Relaxed structures from a DFT study of interstitial H in amorphous In-Zn oxide (In:Zn = 1:1)

They can include metastable forms and reference structures, such as a clean host or a free molecule. Learned potentials proposed many of the starting structures, and made any amorphous part.

A periodic cell (HIn36O90Zn36, charge +1), relaxed in r2SCAN:
163
Lattice="12.8149 0 0 0 12.8149 0 0 0 12.8149" pbc="T T T"
O 1.856 2.071 0.009
O 7.962 9.51 0.002
O 1.156 11.468 0.345
O 11.204 11.854 0.291
In 5.198 12.653 0.563
O 6.473 1.534 0.746
O 3.075 9.248 0.659
In 9.691 10.423 0.652
Zn 4.958 8.976 0.907
O 8.891 3.674 1.092
Zn 7.618 5.123 1.236
In 4.645 5.524 1.266
O 5.609 10.776 1.302
Zn 11.768 1.933 1.374
O 0.633 6.377 1.359
O 3.848 3.499 1.459
O 11.611 3.864 1.528
O 8.32 6.903 1.492
In 10.462 7.097 1.542
Zn 12.651 12.271 1.526
In 8.367 0.901 1.649
O 5.583 7.431 1.823
Zn 2.145 10.444 1.821
O 10.77 9.066 1.853
In 2.312 2.046 2.127
O 8.727 11.715 2.067
O 4.117 0.877 2.279
O 0.415 1.14 2.339
In 5.543 2.538 2.441
O 10.19 1.466 2.526
O 6.205 4.591 2.463
Zn 7.009 10.966 2.606
Zn 1.658 7.287 2.726
In 12.73 4.968 2.915
O 3.384 6.235 2.929
Zn 7.303 7.813 2.876
In 9.902 3.584 2.981
O 1.122 9.085 3.03
O 12.047 11.46 3.114
O 10.736 5.877 3.154
O 1.515 3.555 3.337
Zn 12.001 9.518 3.322
O 7.231 1.602 3.361
O 2.52 11.5 3.434
Zn 4.662 7.511 3.613
Zn 10.46 12.586 3.635
O 7.525 9.496 3.771
Zn 4.057 12.62 3.979
O 5.942 11.846 4.191
Zn 0.063 2.062 4.252
O 11.626 3.525 4.28
O 8.523 4.436 4.371
In 2.825 4.799 4.367
O 0.973 6.101 4.376
Zn 2.388 9.717 4.432
O 4.648 3.646 4.499
In 6.413 4.895 4.489
O 6.388 7 4.48
O 4.135 9.026 4.55
In 0.661 12.115 4.531
Zn 9.726 6.138 4.737
O 1.667 1.118 4.814
O 11.748 0.526 4.991
In 7.286 0.459 5.145
O 11.172 9.757 5.074
O 9.128 12.198 5.074
In 9.14 9.876 5.213
In 5.777 10.046 5.271
O 9.159 7.698 5.689
O 4.31 0.777 5.755
O 1.218 10.502 5.787
Zn 5.043 2.569 6.077
O 7.051 2.309 6.249
Zn 11.364 3.727 6.169
O 10.134 5.218 6.445
O 2.852 5.577 6.359
Zn 2.434 0.945 6.517
In 8.488 3.855 6.513
O 6.725 5.211 6.537
In 0.769 6.128 6.522
In 7.18 7.387 6.491
Zn 12.44 9.512 6.515
O 7.446 9.699 6.515
In 10.597 0.267 6.703
O 10.134 2.358 7.021
O 12.254 7.605 6.952
O 4.632 10.59 7.003
O 0.031 4.286 7.242
Zn 2.649 10.491 7.207
Zn 4.92 12.463 7.238
O 6.902 12.683 7.2
Zn 3.629 7.226 7.468
In 10.331 7.025 7.563
O 5.451 7.805 7.6
O 9.812 11.372 7.649
O 12.418 0.599 7.763
O 2.204 2.531 7.799
Zn 3.154 4.235 7.815
O 2.382 8.654 7.757
Zn 0.223 2.404 7.894
O 4.945 3.203 7.937
Zn 7.888 11.186 7.853
O 2.475 12.352 7.914
Zn 5.667 5.108 8.165
O 8.254 6.824 8.226
In 6.854 1.805 8.438
O 12.645 10.171 8.393
Zn 5.393 9.511 8.48
O 8.204 3.68 8.588
O 3.746 5.801 8.88
O 1.022 6.303 8.862
O 5.004 0.577 8.983
O 10.16 8.631 9.001
In 0.678 12.148 9.04
H 1.943 6.041 9.091
In 9.938 2.576 9.242
O 8.73 0.874 9.289
In 3.324 1.7 9.346
Zn 12.381 4.977 9.341
In 1.056 8.52 9.349
In 10.742 10.577 9.296
O 10.693 5.926 9.445
Zn 8.22 8.376 9.377
O 7.26 10.008 9.36
O 11.991 2.975 9.522
In 8.4 5.417 9.854
O 6.189 5.474 9.994
O 4.675 10.191 10.2
O 1.551 0.93 10.345
Zn 4.843 12.138 10.362
O 11.727 12.104 10.412
O 1.381 10.526 10.49
O 6.653 2.236 10.588
O 3.698 3.218 10.671
In 4.456 6.662 10.745
Zn 5.52 3.82 10.824
O 2.663 7.84 10.845
Zn 7.755 0.424 10.872
In 10.725 7.597 10.884
O 9.362 3.826 11.04
O 8.543 7.218 10.981
In 0.51 2.589 11.191
O 0.001 8.024 11.162
O 0.237 4.698 11.408
In 6.574 10.02 11.38
O 10.619 9.71 11.491
In 3.062 9.873 11.521
O 6.435 12.095 11.57
Zn 10.713 0.396 11.754
In 12.516 10.561 11.835
O 5.686 8.083 11.885
O 3.711 12.159 11.981
Zn 2.007 0.183 12.177
O 11.604 2.083 12.248
In 7.781 2.902 12.244
In 1.252 6.523 12.159
O 8.927 0.981 12.355
Zn 3.179 3.551 12.444
In 10.956 4.253 12.382
O 3.356 5.633 12.368
O 10.787 6.301 12.54
O 6.328 4.551 12.598
Zn 7.546 7.586 12.596

A periodic cell (HIn36O90Zn36, charge +1), relaxed in HSE06:
163
Lattice="12.8149 0 0 0 12.8149 0 0 0 12.8149" pbc="T T T"
O 11.189 11.875 0.298
O 1.145 11.521 0.354
O 3.082 9.286 0.632
In 5.216 12.628 0.555
O 6.457 1.492 0.743
In 9.69 10.445 0.663
Zn 4.957 8.984 0.902
O 8.704 3.49 1.259
Zn 7.58 5.067 1.275
In 4.596 5.539 1.319
O 0.687 6.313 1.334
O 5.638 10.772 1.296
Zn 11.721 1.978 1.364
O 3.841 3.508 1.466
O 11.515 3.91 1.495
O 8.28 6.861 1.478
In 10.398 7.095 1.543
Zn 12.638 12.301 1.547
In 8.363 0.964 1.67
O 5.539 7.433 1.839
Zn 2.127 10.454 1.801
O 10.721 9.057 1.859
O 8.704 11.755 2.034
In 2.303 2.058 2.111
O 4.095 0.893 2.274
O 0.391 1.191 2.306
In 5.545 2.528 2.395
O 6.138 4.592 2.491
O 10.196 1.46 2.558
Zn 7.017 10.987 2.627
Zn 1.621 7.266 2.729
In 12.704 4.951 2.887
Zn 7.266 7.793 2.869
In 9.879 3.574 3.004
O 3.365 6.242 2.969
O 1.11 9.076 3.005
O 10.726 5.898 3.15
O 12.055 11.469 3.128
O 1.505 3.559 3.316
Zn 11.982 9.524 3.31
O 7.177 1.583 3.383
O 2.51 11.499 3.43
Zn 4.658 7.504 3.652
O 7.529 9.481 3.749
Zn 10.454 12.591 3.667
Zn 4.051 12.634 3.97
Zn 0.04 2.033 4.22
O 5.937 11.839 4.214
O 11.615 3.519 4.257
O 8.506 4.424 4.392
In 2.798 4.79 4.366
O 0.933 6.073 4.359
Zn 2.383 9.716 4.398
In 6.397 4.88 4.508
O 6.388 6.976 4.49
O 4.62 3.686 4.56
O 4.135 9.033 4.567
In 0.66 12.099 4.553
Zn 9.721 6.124 4.745
O 1.642 1.099 4.818
O 11.748 0.503 5.023
O 11.143 9.745 5.068
O 9.113 12.192 5.095
In 7.281 0.452 5.16
In 9.121 9.842 5.178
In 5.768 10.051 5.283
O 9.145 7.685 5.695
O 4.3 0.782 5.762
O 1.209 10.475 5.769
Zn 5.049 2.563 6.09
Zn 11.338 3.72 6.152
O 7.058 2.301 6.287
O 2.813 5.589 6.344
Zn 2.43 0.95 6.518
In 8.475 3.861 6.535
O 6.728 5.204 6.549
O 10.119 5.211 6.453
In 0.742 6.11 6.495
In 7.181 7.372 6.495
Zn 12.431 9.492 6.508
O 7.449 9.698 6.488
In 10.601 0.27 6.73
O 12.23 7.577 6.916
O 10.128 2.355 7.029
O 4.635 10.596 7.005
O 0.014 4.276 7.217
Zn 2.644 10.479 7.196
Zn 4.915 12.468 7.242
O 6.902 12.68 7.212
Zn 3.628 7.233 7.468
In 10.325 7.016 7.567
O 5.455 7.811 7.572
O 9.829 11.408 7.711
O 12.418 0.604 7.782
O 2.205 2.54 7.801
Zn 3.154 4.257 7.784
O 2.388 8.659 7.786
Zn 7.907 11.174 7.833
Zn 0.226 2.406 7.904
O 2.453 12.329 7.888
O 4.927 3.207 7.953
Zn 5.67 5.101 8.186
O 8.263 6.824 8.227
In 6.879 1.783 8.449
O 12.667 10.165 8.396
Zn 5.405 9.512 8.469
O 8.228 3.699 8.611
O 1.043 6.291 8.815
O 3.764 5.811 8.877
O 4.994 0.587 8.988
H 1.961 6.041 9.048
O 10.186 8.63 9.001
In 0.694 12.154 9.03
In 9.944 2.596 9.242
O 8.747 0.906 9.306
In 3.368 1.769 9.333
Zn 12.396 4.984 9.296
O 7.262 9.99 9.347
In 10.786 10.566 9.304
O 10.705 5.924 9.446
Zn 8.251 8.377 9.377
In 1.07 8.51 9.36
O 11.989 2.99 9.53
In 8.415 5.429 9.863
O 6.202 5.491 10.01
O 4.683 10.188 10.199
O 1.595 0.946 10.321
Zn 4.848 12.137 10.362
O 11.748 12.127 10.408
O 1.374 10.512 10.513
O 6.686 2.239 10.58
O 3.728 3.24 10.686
In 4.474 6.66 10.749
Zn 5.556 3.821 10.845
O 2.693 7.831 10.85
Zn 7.763 0.438 10.894
In 10.755 7.601 10.878
O 8.579 7.215 10.975
O 9.399 3.859 11.08
O 0.032 7.906 11.101
In 0.531 2.56 11.169
O 0.284 4.672 11.398
In 6.587 10.019 11.36
O 10.708 9.71 11.481
In 3.075 9.864 11.497
O 6.447 12.078 11.55
Zn 10.715 0.424 11.76
In 12.526 10.657 11.841
O 5.704 8.095 11.879
O 3.73 12.158 11.987
In 1.288 6.512 12.147
Zn 2.046 0.201 12.167
O 11.631 2.105 12.231
In 7.821 2.906 12.235
In 11.081 4.31 12.294
O 8.934 1.002 12.364
Zn 3.188 3.564 12.448
O 3.388 5.647 12.38
O 6.373 4.508 12.595
O 10.797 6.327 12.551
Zn 7.561 7.591 12.575
O 8.017 9.516 12.75
O 1.869 2.084 12.81

A periodic cell (HIn36O90Zn36, charge -1), relaxed in r2SCAN:
163
Lattice="12.8149 0 0 0 12.8149 0 0 0 12.8149" pbc="T T T"
O 1.846 2.117 0
O 1.192 11.624 0.426
O 11.206 11.854 0.379
In 5.272 12.664 0.52
O 3.003 9.281 0.585
O 6.506 1.548 0.719
In 9.682 10.382 0.672
Zn 4.884 9.02 0.888
O 8.75 3.542 0.99
Zn 7.531 5.021 1.107
In 4.582 5.592 1.306
O 0.583 6.409 1.333
O 5.585 10.79 1.304
Zn 11.801 1.959 1.363
O 8.226 6.827 1.449
O 3.843 3.513 1.46
O 11.526 3.87 1.468
In 10.335 7.145 1.527
Zn 12.649 12.309 1.611
In 8.345 0.838 1.681
Zn 2.181 10.514 1.798
O 5.489 7.512 1.863
O 8.632 11.648 2.034
In 2.323 2.057 2.118
O 10.581 9.069 2.081
O 4.136 0.886 2.292
O 0.418 1.19 2.379
In 5.543 2.53 2.429
O 10.181 1.452 2.475
O 6.195 4.555 2.464
Zn 1.599 7.304 2.723
Zn 6.937 10.932 2.665
Zn 7.249 7.778 2.828
In 9.809 3.582 2.884
In 12.649 4.985 2.855
O 3.324 6.246 2.971
O 1.105 9.129 2.982
O 10.645 5.866 3.089
O 12.055 11.499 3.205
O 1.482 3.603 3.286
O 7.207 1.554 3.361
Zn 12.004 9.546 3.36
O 2.528 11.546 3.445
Zn 4.622 7.51 3.665
Zn 10.527 12.702 3.692
O 7.497 9.435 3.761
Zn 4.096 12.633 4.006
O 11.521 3.504 4.124
Zn 0.156 2.229 4.346
O 0.837 6.157 4.305
O 5.941 11.798 4.271
O 8.516 4.432 4.372
In 2.762 4.794 4.408
Zn 2.34 9.747 4.414
O 4.606 3.665 4.547
In 6.391 4.864 4.489
O 6.373 6.958 4.452
O 4.086 9.072 4.508
In 0.714 12.212 4.564
Zn 9.733 6.111 4.726
O 1.727 1.203 4.846
O 11.811 0.625 5.049
O 9.158 12.229 5.045
O 11.165 9.707 5.117
In 9.136 9.869 5.112
In 7.284 0.451 5.186
In 5.73 9.97 5.375
O 9.186 7.676 5.679
O 4.344 0.825 5.77
O 1.17 10.523 5.765
Zn 11.276 3.636 6.032
Zn 5.063 2.622 6.138
O 7.07 2.319 6.21
O 2.772 5.702 6.294
O 0.29 3.898 6.445
In 0.598 5.999 6.416
In 7.197 7.363 6.448
In 8.475 3.865 6.505
O 6.71 5.202 6.549
O 10.213 5.228 6.454
O 7.521 9.741 6.468
Zn 2.499 1.088 6.567
Zn 12.391 9.603 6.587
In 10.623 0.271 6.718
O 10.095 2.349 6.973
O 4.575 10.687 7.006
O 12.325 7.645 7.141
O 5.39 8.073 7.177
Zn 2.594 10.526 7.2
Zn 3.654 7.248 7.271
Zn 4.935 12.527 7.267
O 6.936 12.71 7.266
In 10.32 7.077 7.581
O 2.418 8.674 7.733
O 9.82 11.421 7.658
Zn 0.291 2.452 7.78
Zn 7.899 11.15 7.835
O 2.405 12.383 7.813
O 12.362 0.676 7.885
O 2.27 2.72 7.874
O 5.108 3.065 8.041
Zn 2.584 4.675 8.115
Zn 5.599 4.974 8.178
O 8.251 6.875 8.197
Zn 5.306 9.533 8.444
O 12.626 10.216 8.438
In 6.877 1.815 8.556
O 8.262 3.705 8.572
O 1.029 5.856 8.566
O 3.946 5.927 8.754
O 4.985 0.58 9.023
In 0.987 8.105 9.074
O 10.148 8.691 9.088
In 0.724 12.185 9.063
In 10.027 2.628 9.166
In 3.547 2.007 9.342
O 7.14 9.944 9.279
O 8.721 1.029 9.409
O 12.065 3.122 9.391
O 10.609 5.918 9.438
Zn 8.203 8.394 9.393
In 10.718 10.667 9.356
Zn 12.374 5.136 9.567
In 8.392 5.424 9.821
O 6.24 5.536 9.949
O 4.639 10.209 10.164
O 1.694 1.023 10.293
Zn 4.843 12.154 10.384
O 11.801 12.149 10.472
O 6.516 2.421 10.631
O 1.384 10.674 10.578
H 9.188 11.229 10.555
O 3.703 3.525 10.694
In 4.427 6.632 10.742
O 2.619 7.794 10.737
O 12.791 7.56 10.802
Zn 8.257 12.574 10.797
In 10.679 7.594 10.913
O 9.406 3.789 11.007
Zn 5.58 4.023 11.04
O 8.505 7.209 10.974
In 0.53 2.568 11.101
In 6.564 10.005 11.349
In 3.024 9.777 11.399
O 0.207 4.643 11.471
O 6.508 12.088 11.504
Zn 10.793 0.378 11.806
O 10.904 9.509 11.828
O 5.595 8.133 11.866
In 12.586 10.704 11.907
In 7.952 2.566 12.044
O 3.766 12.209 12.004
Zn 2.074 0.23 12.126
In 1.239 6.495 12.143
O 11.635 2.086 12.204
In 10.971 4.264 12.333
O 8.975 0.775 12.382
O 3.23 5.703 12.415
Zn 3.105 3.631 12.47
O 6.062 5.114 12.627
O 10.738 6.297 12.563
Zn 7.407 7.503 12.56
O 7.987 9.435 12.739

A periodic cell (HIn36O90Zn36, charge -1), relaxed in HSE06:
163
Lattice="12.8149 0 0 0 12.8149 0 0 0 12.8149" pbc="T T T"
O 1.179 11.637 0.422
O 11.206 11.848 0.383
O 3.023 9.319 0.54
In 5.29 12.656 0.515
O 6.511 1.527 0.721
In 9.693 10.374 0.666
Zn 4.892 9.03 0.874
O 8.711 3.539 1.01
Zn 7.497 5.023 1.116
In 4.565 5.591 1.317
O 0.607 6.363 1.329
O 5.595 10.802 1.312
Zn 11.772 1.978 1.366
O 8.216 6.827 1.439
O 3.844 3.516 1.456
O 11.493 3.89 1.462
In 10.313 7.133 1.527
Zn 12.65 12.311 1.62
In 8.339 0.83 1.686
Zn 2.172 10.515 1.772
O 5.466 7.515 1.865
O 8.631 11.646 2.009
In 2.317 2.074 2.099
O 10.582 9.052 2.06
O 4.12 0.914 2.302
O 0.409 1.213 2.356
In 5.548 2.52 2.398
O 10.159 1.457 2.483
O 6.171 4.539 2.479
Zn 1.581 7.284 2.727
Zn 6.946 10.935 2.679
Zn 7.228 7.774 2.824
In 9.798 3.583 2.881
In 12.641 4.968 2.855
O 3.325 6.243 2.986
O 1.108 9.117 2.964
O 10.647 5.876 3.09
O 12.064 11.499 3.213
O 1.489 3.6 3.29
O 7.179 1.527 3.354
Zn 11.993 9.546 3.353
O 2.524 11.539 3.435
Zn 4.627 7.508 3.676
Zn 10.519 12.697 3.703
O 7.511 9.428 3.754
Zn 4.087 12.647 4.002
O 11.518 3.493 4.106
Zn 0.142 2.191 4.308
O 0.821 6.136 4.301
O 5.937 11.797 4.289
O 8.513 4.419 4.369
In 2.761 4.795 4.407
Zn 2.349 9.747 4.384
In 6.391 4.855 4.495
O 6.379 6.94 4.454
O 4.095 9.063 4.535
O 4.598 3.707 4.595
In 0.711 12.185 4.577
Zn 9.726 6.102 4.73
O 1.698 1.169 4.859
O 9.14 12.225 5.044
O 11.803 0.6 5.056
O 11.148 9.693 5.116
In 9.126 9.854 5.105
In 7.284 0.451 5.189
In 5.721 9.986 5.386
O 9.175 7.67 5.687
O 4.329 0.832 5.78
O 1.179 10.502 5.753
Zn 11.264 3.64 6.013
Zn 5.074 2.615 6.144
O 7.082 2.319 6.201
O 2.751 5.713 6.285
In 0.593 5.989 6.406
In 7.197 7.355 6.449
O 0.259 3.915 6.474
In 8.469 3.862 6.509
O 6.725 5.202 6.548
O 10.195 5.224 6.454
O 7.515 9.752 6.452
Zn 2.487 1.077 6.573
Zn 12.397 9.588 6.585
In 10.634 0.287 6.728
O 10.094 2.352 6.978
O 4.574 10.688 7.017
O 12.321 7.62 7.136
O 5.405 8.065 7.187
Zn 2.583 10.517 7.21
Zn 3.665 7.248 7.279
Zn 4.925 12.534 7.275
O 6.924 12.728 7.271
In 10.318 7.071 7.581
O 9.817 11.462 7.669
Zn 0.29 2.467 7.802
O 2.41 8.66 7.751
Zn 7.9 11.165 7.815
O 2.39 12.371 7.818
O 12.367 0.686 7.884
O 2.278 2.723 7.878
O 5.131 3.06 8.053
Zn 2.595 4.682 8.097
Zn 5.62 4.968 8.193
O 8.259 6.887 8.196
Zn 5.326 9.541 8.442
O 12.617 10.259 8.42
In 6.873 1.816 8.572
O 8.273 3.724 8.575
O 1.027 5.838 8.561
O 3.96 5.921 8.76
O 4.969 0.593 9.034
In 1.021 8.014 9.073
O 10.176 8.7 9.089
In 0.716 12.192 9.058
In 10.015 2.642 9.162
In 3.544 2.017 9.346
O 7.151 9.943 9.278
In 10.73 10.681 9.331
O 8.719 1.051 9.415
O 12.043 3.118 9.408
O 10.615 5.933 9.435
Zn 8.238 8.406 9.393
Zn 12.366 5.124 9.564
In 8.402 5.439 9.816
O 6.252 5.537 9.967
O 4.639 10.212 10.173
O 1.678 1.045 10.288
Zn 4.845 12.158 10.393
O 11.798 12.15 10.47
O 6.563 2.432 10.648
O 1.39 10.709 10.596
H 9.213 11.224 10.553
O 3.729 3.51 10.702
O 2.635 7.769 10.725
In 4.442 6.617 10.754
O -0.001 7.523 10.794
Zn 8.258 12.583 10.799
In 10.703 7.606 10.912
O 9.42 3.81 11.017
O 8.534 7.208 10.968
In 0.508 2.555 11.109
Zn 5.6 4.012 11.053
In 6.571 10.005 11.332
In 3.01 9.746 11.355
O 0.207 4.628 11.468
O 6.516 12.071 11.498
Zn 10.796 0.375 11.819
O 5.608 8.139 11.849
O 10.945 9.495 11.847
In 12.585 10.726 11.901
O 3.788 12.295 12.008
Zn 2.071 0.236 12.116
In 7.993 2.568 12.05
In 1.236 6.464 12.149
O 11.624 2.094 12.208
In 10.988 4.288 12.323
O 8.976 0.776 12.389
O 3.226 5.707 12.413
Zn 3.103 3.632 12.465
Zn 7.426 7.52 12.542
O 6.029 5.126 12.641
O 10.756 6.314 12.566
O 8.005 9.449 12.706
O 1.834 2.133 12.81

A periodic cell (HIn36O90Zn36, charge -1), relaxed in r2SCAN:
163
Lattice="12.8149 0 0 0 12.8149 0 0 0 12.8149" pbc="T T T"
O 11.233 11.888 0.249
O 1.181 11.486 0.307
In 5.225 12.633 0.542
O 3.07 9.2 0.626
In 9.718 10.457 0.616
O 6.509 1.493 0.724
Zn 4.951 8.954 0.914
Zn 11.808 1.966 1.276
O 8.732 3.502 1.266
Zn 7.625 5.088 1.313
In 4.63 5.498 1.336
O 0.641 6.36 1.345
O 5.643 10.742 1.253
O 3.874 3.476 1.491
O 11.544 3.884 1.472
O 8.319 6.879 1.496
In 10.466 7.089 1.548
Zn 12.678 12.309 1.481
In 8.411 0.912 1.647
O 5.562 7.409 1.842
O 10.771 9.069 1.815
Zn 2.142 10.429 1.756
O 8.712 11.704 2.019
In 2.335 2.04 2.117
O 4.148 0.853 2.243
O 0.424 1.173 2.289
In 5.589 2.506 2.396
O 10.264 1.419 2.488
O 6.185 4.567 2.527
Zn 7.018 10.943 2.596
Zn 1.652 7.247 2.746
In 12.723 4.928 2.883
Zn 7.293 7.764 2.89
In 9.899 3.527 2.998
O 3.368 6.186 2.998
O 1.115 9.066 2.953
O 12.079 11.477 3.064
O 10.751 5.878 3.155
O 1.525 3.55 3.342
Zn 12.01 9.532 3.274
O 7.243 1.577 3.357
O 2.572 11.45 3.372
Zn 4.664 7.447 3.658
Zn 10.522 12.612 3.662
O 7.528 9.457 3.751
Zn 4.102 12.582 3.933
O 11.616 3.471 4.207
O 5.981 11.793 4.167
Zn 0.146 2.073 4.253
O 0.934 6.104 4.326
Zn 2.408 9.666 4.348
O 8.538 4.439 4.401
In 2.758 4.79 4.515
O 6.398 6.938 4.479
O 4.154 9.006 4.526
In 0.718 12.079 4.473
O 4.587 3.68 4.607
In 6.395 4.826 4.558
O 1.769 1.055 4.68
Zn 9.767 6.113 4.757
O 11.845 0.51 5.015
O 11.153 9.817 5.003
O 9.146 12.243 5.053
In 7.263 0.459 5.157
In 9.137 9.892 5.166
In 5.788 10.014 5.301
O 4.421 0.74 5.675
O 9.15 7.683 5.662
O 1.2 10.414 5.674
Zn 4.994 2.57 6.141
Zn 11.382 3.656 6.128
O 7.047 2.335 6.215
Zn 2.509 0.908 6.413
O 2.766 5.71 6.446
In 8.505 3.855 6.528
O 10.208 5.194 6.474
In 0.645 6.117 6.464
In 7.194 7.359 6.474
Zn 12.413 9.525 6.461
O 7.509 9.755 6.498
O 6.718 5.2 6.595
In 10.675 0.307 6.721
O 0.35 4.021 6.662
O 12.118 7.619 6.717
O 10.115 2.354 6.966
O 4.627 10.619 6.968
Zn 2.624 10.416 7.128
O 6.888 12.704 7.224
H 2.612 2.234 7.313
Zn 3.684 7.258 7.33
Zn 4.875 12.478 7.264
O 5.449 7.981 7.386
In 10.31 7.05 7.56
O 9.861 11.416 7.628
O 2.41 12.239 7.699
O 12.468 0.75 7.832
O 2.406 8.634 7.754
Zn 7.931 11.226 7.838
Zn 0.331 2.553 7.941
O 5.062 3.096 8.033
Zn 5.58 5.002 8.198
O 8.25 6.859 8.222
O 12.674 10.163 8.331
In 6.849 1.794 8.44
Zn 2.371 5.037 8.546
Zn 5.388 9.57 8.461
O 8.247 3.699 8.598
O 0.84 6.278 8.689
O 3.975 5.977 8.893
O 4.894 0.597 8.976
O 10.158 8.672 8.986
In 0.755 12.177 8.992
In 3.41 2.077 9.157
In 9.933 2.58 9.232
O 1.718 3.374 9.2
O 8.775 0.852 9.258
In 1.083 8.417 9.319
O 7.258 10.046 9.341
In 10.804 10.597 9.253
Zn 8.217 8.417 9.362
O 11.882 3.179 9.455
Zn 12.35 5.125 9.532
O 10.623 5.992 9.475
In 8.428 5.443 9.865
O 6.268 5.472 10.016
O 4.68 10.209 10.188
O 1.672 0.859 10.279
O 1.391 10.478 10.44
O 11.778 12.121 10.365
Zn 4.756 12.205 10.368
O 6.793 2.227 10.585
In 4.529 6.686 10.802
Zn 7.796 0.432 10.866
O 4.001 3.019 10.88
Zn 5.673 3.84 10.888
In 10.704 7.657 10.901
O 2.673 7.811 10.864
In 0.662 2.646 10.971
O 8.531 7.275 10.97
O 9.391 3.869 11.098
O 0 7.992 11.128
O 0.261 4.772 11.45
In 6.571 10.059 11.369
O 10.656 9.751 11.472
In 3.063 9.872 11.498
O 6.423 12.128 11.523
Zn 10.794 0.448 11.703
In 12.554 10.604 11.789
O 5.712 8.113 11.905
O 3.71 12.081 12.024
Zn 2.058 0.236 12.111
O 11.745 2.122 12.126
In 1.305 6.567 12.174
O 9 0.977 12.337
In 7.858 2.896 12.262
In 11.103 4.29 12.28
O 3.398 5.624 12.393
Zn 3.211 3.543 12.463
O 10.739 6.319 12.529
Zn 7.573 7.605 12.608
O 6.396 4.558 12.657
O 1.863 2.108 12.791
O 8.002 9.532 12.763

A periodic cell (HIn36O90Zn36, charge -1), relaxed in HSE06:
163
Lattice="12.8149 0 0 0 12.8149 0 0 0 12.8149" pbc="T T T"
O 1.167 11.523 0.321
O 11.22 11.901 0.258
In 5.233 12.607 0.528
O 3.079 9.24 0.606
In 9.723 10.456 0.612
O 6.511 1.446 0.706
Zn 4.95 8.96 0.906
Zn 11.789 1.991 1.28
O 8.689 3.457 1.31
Zn 7.59 5.06 1.312
O 0.708 6.304 1.337
O 5.663 10.74 1.251
In 4.557 5.516 1.409
O 3.877 3.483 1.491
O 11.513 3.904 1.466
O 8.279 6.863 1.479
In 10.404 7.09 1.548
Zn 12.666 12.323 1.505
In 8.409 0.915 1.646
Zn 2.131 10.442 1.744
O 10.73 9.058 1.825
O 5.514 7.407 1.856
O 8.696 11.708 1.982
In 2.331 2.061 2.098
O 4.136 0.872 2.226
O 0.421 1.202 2.273
In 5.607 2.495 2.322
O 10.254 1.417 2.497
O 6.141 4.559 2.528
Zn 7.021 10.951 2.612
Zn 1.617 7.238 2.764
In 12.713 4.919 2.872
Zn 7.256 7.753 2.882
O 1.107 9.065 2.947
In 9.888 3.521 2.998
O 10.75 5.899 3.146
O 3.35 6.201 3.059
O 12.084 11.484 3.085
O 7.21 1.557 3.342
O 1.53 3.554 3.34
Zn 11.992 9.537 3.268
O 2.56 11.461 3.369
Zn 4.662 7.456 3.7
O 7.529 9.445 3.736
Zn 10.518 12.623 3.689
Zn 4.099 12.604 3.92
Zn 0.138 2.06 4.236
O 11.606 3.468 4.186
O 5.981 11.796 4.184
O 0.899 6.082 4.33
Zn 2.407 9.684 4.327
O 8.529 4.426 4.398
In 2.733 4.79 4.54
O 6.398 6.915 4.48
O 4.161 9.037 4.527
In 0.713 12.071 4.495
In 6.39 4.813 4.558
O 1.742 1.038 4.702
O 4.567 3.741 4.674
Zn 9.766 6.105 4.756
O 11.838 0.498 5.039
O 11.129 9.8 5.003
In 9.121 9.866 5.137
O 9.128 12.234 5.053
In 7.267 0.463 5.152
In 5.781 10.031 5.315
O 4.41 0.747 5.677
O 9.133 7.673 5.662
O 1.201 10.406 5.673
Zn 5 2.57 6.148
Zn 11.364 3.656 6.108
O 7.06 2.331 6.211
Zn 2.506 0.896 6.424
O 2.732 5.727 6.448
In 8.499 3.857 6.529
O 10.194 5.192 6.47
In 0.619 6.099 6.464
In 7.191 7.344 6.471
Zn 12.409 9.51 6.456
O 7.51 9.767 6.474
O 6.73 5.197 6.59
In 10.683 0.318 6.746
O 0.326 4.015 6.658
O 12.102 7.601 6.713
O 10.111 2.355 6.965
O 4.627 10.633 6.974
Zn 2.618 10.42 7.14
O 6.898 12.717 7.225
H 2.644 2.244 7.322
Zn 4.891 12.491 7.258
Zn 3.677 7.259 7.352
O 5.45 7.985 7.35
In 10.302 7.044 7.561
O 9.876 11.447 7.667
O 2.387 12.236 7.713
O 12.467 0.755 7.843
O 2.427 8.65 7.808
Zn 7.946 11.227 7.817
Zn 0.332 2.563 7.956
O 5.094 3.09 8.046
Zn 5.597 4.998 8.209
O 8.254 6.867 8.218
O 12.689 10.164 8.331
In 6.864 1.791 8.439
Zn 5.395 9.566 8.447
Zn 2.374 5.04 8.537
O 8.264 3.72 8.597
O 0.842 6.269 8.665
O 3.986 5.974 8.904
O 4.883 0.598 8.977
O 10.179 8.672 8.994
In 0.747 12.188 8.995
In 3.429 2.092 9.155
In 9.936 2.603 9.22
O 1.729 3.369 9.207
In 10.836 10.583 9.246
O 8.788 0.885 9.263
In 1.09 8.395 9.33
O 7.255 10.03 9.324
Zn 8.245 8.419 9.365
O 11.879 3.182 9.463
Zn 12.355 5.133 9.532
O 10.625 5.995 9.465
In 8.435 5.452 9.861
O 6.277 5.482 10.027
O 4.679 10.198 10.188
O 1.651 0.857 10.286
O 11.769 12.122 10.36
Zn 4.757 12.195 10.363
O 1.372 10.455 10.47
O 6.824 2.227 10.573
In 4.54 6.676 10.813
Zn 7.796 0.443 10.872
O 4.012 3.041 10.861
Zn 5.703 3.824 10.886
In 10.728 7.646 10.9
O 2.689 7.79 10.883
In 0.664 2.641 10.966
O 8.562 7.266 10.964
O 9.42 3.889 11.101
O 0.018 7.876 11.075
In 6.574 10.058 11.343
O 0.274 4.756 11.448
O 10.731 9.728 11.49
In 3.065 9.855 11.477
O 6.428 12.112 11.502
Zn 10.797 0.468 11.709
In 12.556 10.678 11.798
O 5.722 8.119 11.896
O 3.716 12.087 12.023
Zn 2.075 0.25 12.112
O 11.757 2.135 12.128
In 7.907 2.897 12.245
In 1.319 6.543 12.168
O 9.003 0.99 12.341
In 11.13 4.311 12.269
O 3.437 5.63 12.413
Zn 3.239 3.546 12.454
O 10.758 6.332 12.548
O 6.463 4.482 12.631
Zn 7.584 7.62 12.582
O 8.036 9.543 12.697
O 1.878 2.126 12.782
